Relaxed surfaces of NdMn4Si2 (P42/mnm)

Miller indices refer to the conventional cell with roughly a = 7.7 Å, c = 4.0 Å. A slab's termination, or an adsorbate's site, needn't be the most stable one. Unless it was free, the lattice is the bulk crystal's, which may come from another functional.

A (211) slab (40 Mn, 10 Nd and 20 Si atoms, net moment 0.7 μB), relaxed in r2SCAN with the first 22 atoms held:
70
Lattice="8.6896 0 0 -3.5253 10.4418 0 0 0 27.6075" pbc="T T F"
Si 2.305 1.06 11.579
Si 6.649 0.65 11.949
Mn 4.002 5.227 11.929
Mn 5.353 2.826 12.059
Mn 1.45 5.441 12.953
Mn 2.801 3.04 13.083
Si 0.154 7.617 13.062
Si 4.499 7.207 13.432
Mn -2.105 8.667 13.533
Nd 4.283 0.082 13.804
Mn 1.008 0.943 13.755
Nd 6.865 5.303 13.804
Mn 4.032 9.663 13.853
Mn 7.146 1.939 14.075
Si 0.542 3.399 14.176
Si 4.887 2.989 14.545
Mn 2.239 7.566 14.525
Mn 3.59 5.164 14.655
Mn -0.312 7.78 15.549
Mn 1.038 5.379 15.679
Si -1.609 9.956 15.659
Si 2.736 9.545 16.028
Mn 4.974 0.918 7.859
Si 3.64 2.995 7.913
Mn 2.793 8.964 8.084
Si -0.72 2.549 8.241
Mn 1.397 3.989 8.331
Nd 1.66 0.707 8.605
Nd 4.265 5.84 8.612
Mn 1.029 6.755 8.559
Mn -1.054 4.967 8.736
Mn -1.53 7.653 8.837
Si 0.463 9.209 8.85
Mn 5.765 2.944 9.291
Si 4.967 8.761 9.324
Mn 7.178 0.544 9.48
Mn 3.21 3.109 10.385
Mn 4.573 0.7 10.481
Si 1.905 5.266 10.462
Si 6.23 4.886 10.839
Mn -0.356 6.323 10.976
Mn -0.75 9.047 11.119
Nd -0.064 2.962 11.239
Nd 2.521 8.2 11.194
Mn 5.775 7.329 11.265
Mn -3.307 10.049 11.465
Mn 8.347 0.557 16.142
Mn -0.735 3.276 16.342
Nd 2.52 2.406 16.413
Nd 5.105 7.644 16.368
Mn 5.79 1.559 16.489
Mn 5.396 4.283 16.632
Si -1.19 5.719 16.769
Si 3.136 5.34 17.145
Mn 0.467 9.906 17.126
Mn 1.83 7.497 17.222
Mn -2.137 10.062 18.127
Si 0.074 1.844 18.284
Mn -0.725 7.661 18.317
Si 4.577 1.397 18.757
Mn 6.571 2.953 18.771
Mn 6.095 5.639 18.872
Mn 4.012 3.851 19.048
Nd 0.776 4.766 18.996
Nd 3.38 9.899 19.003
Mn 3.643 6.617 19.277
Si 5.761 8.057 19.366
Mn 2.248 1.642 19.524
Si 1.401 7.611 19.694
Mn 0.066 9.688 19.748

A (221) slab (40 Mn, 10 Nd and 20 Si atoms, net moment 0.2 μB), relaxed in r2SCAN with the first 21 atoms held:
70
Lattice="10.9719 0 0 5.486 9.5584 0 0 0 26.4313" pbc="T T F"
Mn 3.115 3.992 11.169
Mn 7.857 3.992 11.169
Mn 4.066 1.417 11.434
Mn 6.906 1.417 11.434
Si 5.486 3.457 11.933
Nd 10.972 8.012 12.252
Si 10.972 3.009 12.572
Mn 9.552 5.049 13.071
Mn 12.392 5.049 13.071
Mn 2.371 2.474 13.336
Mn 8.601 2.474 13.336
Si 3.133 0.056 13.376
Si 7.839 0.056 13.376
Nd 10.972 0.056 13.376
Mn 7.857 7.197 13.415
Mn 14.087 7.197 13.415
Mn 4.066 4.622 13.68
Mn 6.906 4.622 13.68
Si 5.486 6.662 14.179
Nd 5.486 1.659 14.499
Si 10.972 6.214 14.818
Nd 10.972 1.594 7.916
Si 5.486 6.183 8.079
Mn 6.871 8.157 8.658
Mn 15.073 8.157 8.658
Mn 7.84 5.618 8.822
Mn 14.104 5.618 8.822
Mn 3.072 0.76 8.906
Mn 7.9 0.76 8.906
Si 2.358 3.181 8.882
Si 8.614 3.181 8.882
Nd 5.486 3.251 8.89
Mn 9.55 7.795 9.175
Mn 12.394 7.795 9.175
Si 5.486 0.291 9.607
Nd 10.972 4.791 10.008
Si 5.486 9.392 10.37
Mn 1.405 1.867 10.823
Mn 9.567 1.867 10.823
Si 8.607 6.408 11.12
Si 13.337 6.408 11.12
Mn 7.851 8.835 11.123
Mn 14.092 8.835 11.123
Nd 5.486 6.386 11.171
Mn 9.56 8.258 15.327
Mn 12.384 8.258 15.327
Mn 8.611 5.665 15.55
Mn 13.333 5.665 15.55
Mn 2.349 0.828 15.632
Mn 8.623 0.828 15.632
Si 3.126 3.266 15.631
Si 7.845 3.266 15.631
Nd 10.972 3.281 15.565
Mn 6.911 7.796 15.948
Mn 15.032 7.796 15.948
Si 10.972 0.254 16.44
Nd 5.486 4.908 16.824
Si 10.972 9.403 17.165
Mn 4.077 1.901 17.565
Mn 6.895 1.901 17.565
Si 7.914 6.477 17.817
Si 14.03 6.477 17.817
Mn 8.556 8.875 17.808
Mn 13.387 8.875 17.808
Mn 2.362 4.071 17.942
Mn 8.61 4.071 17.942
Nd 10.972 6.428 17.905
Mn 1.402 1.565 18.059
Mn 9.57 1.565 18.059
Si 10.972 3.513 18.66
